Relaxed point defects in Pd4Al3Ge (R3)

Each is one defect in a periodic cell, named by the atoms that it adds and removes. Nearby atoms may have rearranged, and its site needn't be the most stable one. Unless it was free, the lattice is the bulk crystal's, which may come from another functional.

One Pd vacancy (Al24Ge8Pd31), relaxed in r2SCAN:
63
Lattice="6.9231 3.9971 5.6179 -6.9231 3.9971 5.6179 0 -7.9941 5.6179" pbc="T T T"
Al -0.625 -1.59 1.982
Al 1.698 0.252 1.982
Al -1.064 1.361 1.993
Pd 1.013 -1.404 3.962
Pd -1.718 -0.175 3.973
Pd 0.702 1.574 3.964
Al -0.636 -5.588 4.799
Al 1.704 -3.761 4.8
Al -1.066 -2.654 4.789
Al -4.093 0.414 4.797
Al 2.828 0.4 4.79
Al 5.161 2.248 4.792
Al -1.795 2.313 4.757
Al 2.4 3.338 4.791
Pd -3.465 -2.002 5.623
Ge -0.002 0.005 5.873
Pd -2.749 3.581 6.744
Pd 1.008 -5.388 6.777
Pd -1.748 -4.148 6.803
Pd 0.697 -2.419 6.768
Pd -2.446 0.604 6.771
Pd 4.478 0.6 6.771
Pd -5.168 1.825 6.763
Pd 1.747 1.819 6.77
Pd 4.17 3.579 6.782
Al 2.815 -3.614 7.596
Al 5.154 -1.759 7.605
Al -1.767 -1.747 7.621
Al -4.514 -0.66 7.612
Al 2.398 -0.66 7.602
Al -0.632 2.405 7.593
Al 1.696 4.241 7.606
Al -1.069 5.34 7.589
Al -4.086 -3.596 7.68
Pd -3.447 -5.97 8.423
Pd -0.007 -0.005 8.426
Ge -0.067 -3.976 8.683
Ge -3.462 1.991 8.682
Ge 3.46 2 8.688
Pd 4.474 -3.398 9.582
Pd -5.174 -2.187 9.568
Pd 1.746 -2.183 9.58
Pd -2.742 -0.474 9.601
Pd 4.17 -0.42 9.584
Pd 1.012 2.597 9.581
Pd -1.719 3.82 9.571
Pd 0.714 5.586 9.576
Al -4.447 -4.586 10.379
Al -0.636 -1.62 10.417
Al 1.699 0.243 10.421
Al -1.069 1.343 10.412
Pd -6.916 -3.991 11.227
Pd -0.01 -4.006 11.202
Pd -3.457 1.99 11.22
Ge -3.442 -2.108 11.422
Ge 3.464 -1.997 11.495
Ge 0.003 4.005 11.483
Pd 1.014 -1.407 12.388
Pd -1.725 -0.185 12.386
Pd 0.7 1.57 12.387
Pd -3.469 -1.997 14.021
Pd 0.007 3.989 14.031
Ge -0.007 -0.009 14.297
